Relaxed surfaces of Bi4Ti3O12 (Pc)

Miller indices refer to the conventional cell with roughly a = 16.7 Å, b = 5.4 Å, c = 5.4 Å, beta = 99.3°. A slab's termination, or an adsorbate's site, needn't be the most stable one. Unless it was free, the lattice is the bulk crystal's, which may come from another functional.

A (100) slab (8 Bi, 24 O and 6 Ti atoms), relaxed in r2SCAN with the first 14 atoms held:
38
Lattice="5.4104 0 0 0 5.4639 0 0 0 29.6026" pbc="T T F"
O 2.443 2.08 11.682
O 2.967 4.812 11.682
Ti 1.364 0.353 11.798
Ti 4.047 3.085 11.798
O 1.033 0.41 13.54
O 4.377 3.142 13.54
Bi 1.228 2.69 14.539
Bi 4.182 5.422 14.539
O 2.649 1.48 15.834
O 5.356 1.48 15.838
O 0.054 4.212 15.838
O 2.762 4.212 15.834
Bi 3.943 2.716 17.091
Bi 1.467 5.448 17.091
O 2.599 1.932 7.369
O 2.812 4.663 7.369
Ti 1.463 0.335 7.747
Ti 3.947 3.067 7.747
O 5.343 1.798 7.939
O 0.067 4.53 7.939
O 1.734 0.536 9.554
O 3.676 3.268 9.554
Bi 4.15 0.139 9.702
Bi 1.261 2.871 9.702
O 5.27 1.685 11.159
O 0.14 4.416 11.159
O 3.759 0.388 18.134
O 1.652 3.12 18.134
Ti 4.039 0.332 19.872
Ti 1.372 3.063 19.872
O 5.04 2.205 19.954
O 0.37 4.937 19.954
O 2.472 1.598 20.426
O 2.939 4.33 20.426
Bi 1.239 0.039 21.863
Bi 4.171 2.771 21.863
O 4.552 0.626 22.047
O 0.859 3.358 22.047

A (010) slab (16 Bi, 48 O and 12 Ti atoms), relaxed in r2SCAN with the first 30 atoms held:
76
Lattice="5.4639 0 0 -2.722 16.5672 0 0 0 25.4124" pbc="T T F"
O 3.331 11.565 10.959
O 3.103 3.611 11.061
Bi -0.026 2.547 11.239
Ti 3.068 5.339 11.349
Ti 3.05 9.627 11.341
Ti 3.085 13.822 11.343
Bi 0.066 7.383 11.373
Bi 0.09 11.781 11.354
Bi -0.042 16.563 11.478
O 3.314 7.709 11.702
O -2.322 15.563 11.673
O -0.757 5.541 12.516
O 1.725 9.942 12.562
O 1.691 13.25 12.554
O 4.202 1.294 12.652
O 1.47 1.294 12.76
O 1.975 5.541 12.896
O -1.007 9.942 12.851
O -1.04 13.25 12.859
O 0.582 7.709 13.71
O 0.41 15.563 13.74
Bi 2.69 16.563 13.934
Bi 2.798 7.383 14.039
Ti 0.336 5.339 14.063
Ti 0.318 9.627 14.072
Bi 2.822 11.781 14.059
Ti 0.353 13.822 14.07
Bi 2.706 2.547 14.174
O 0.371 3.611 14.351
O 0.599 11.565 14.453
O 1.357 9.468 7.274
O 0.612 1.117 7.388
O 0.949 6.709 7.71
O -1.358 10.043 7.706
O -1.119 13.402 7.726
Bi 2.68 8.08 8.044
Bi 2.134 2.204 8.252
O 0.56 15.613 8.403
Bi 3.068 11.88 8.482
Ti 0.205 9.944 8.611
O 0.695 3.686 8.702
Ti 0.24 13.915 8.824
Ti 0.481 5.483 8.916
Bi 2.682 16.334 8.854
O 0.458 11.721 9.007
O 2.078 13.703 9.732
O 4.428 5.982 9.849
O 2.015 9.22 9.782
O 1.484 1.243 10.046
O 4.28 1.195 9.977
O 1.681 5.928 10.187
O -0.639 9.381 10.22
O -0.632 13.831 10.421
O 2.1 13.831 14.991
O 4.413 5.928 15.225
O 2.093 9.381 15.192
O 1.548 1.195 15.435
O 4.216 1.243 15.366
O 1.696 5.982 15.563
O -0.717 9.22 15.63
O -0.654 13.703 15.68
O 3.19 11.721 16.405
Ti 3.213 5.483 16.496
Ti 2.972 13.915 16.589
Bi -0.05 16.334 16.558
O 3.426 3.686 16.711
Ti 2.937 9.944 16.802
Bi 0.336 11.88 16.93
O -2.172 15.613 17.01
Bi 4.866 2.204 17.161
Bi -0.051 8.08 17.369
O 3.681 6.709 17.702
O 1.374 10.043 17.707
O 1.613 13.402 17.686
O 3.344 1.117 18.025
O -1.374 9.468 18.138

A (100) slab (8 Bi, 24 O and 6 Ti atoms), relaxed in r2SCAN with the first 14 atoms held:
38
Lattice="5.4104 0 0 0 5.4639 0 0 0 29.6446" pbc="T T F"
Bi 1.228 2.69 12.348
Bi 4.182 5.422 12.348
O 2.649 1.48 13.643
O 5.356 1.48 13.647
O 0.054 4.212 13.647
O 2.762 4.212 13.643
Bi 3.943 2.716 14.9
Bi 1.467 5.448 14.9
O 3.765 0.381 15.964
O 1.645 3.113 15.964
Ti 4.053 0.346 17.691
Ti 1.357 3.078 17.691
O 5.22 1.985 17.893
O 0.19 4.717 17.893
O 1.845 0.626 7.387
O 3.565 3.358 7.387
Bi 3.944 0.038 7.574
Bi 1.466 2.77 7.574
O 5.178 1.599 9.011
O 0.233 4.331 9.011
O 2.337 2.203 9.48
O 3.073 4.934 9.48
Ti 1.334 0.331 9.564
Ti 4.077 3.063 9.564
O 1.054 0.395 11.303
O 4.357 3.127 11.303
O 2.602 1.686 18.321
O 2.808 4.418 18.321
Bi 1.423 0.107 19.809
Bi 3.987 2.839 19.809
O 4.42 0.528 19.973
O 0.991 3.26 19.973
O 2.667 1.814 21.59
O 2.743 4.546 21.59
Ti 4.157 0.326 21.781
Ti 1.254 3.058 21.781
O 5.329 1.907 22.147
O 0.082 4.638 22.147
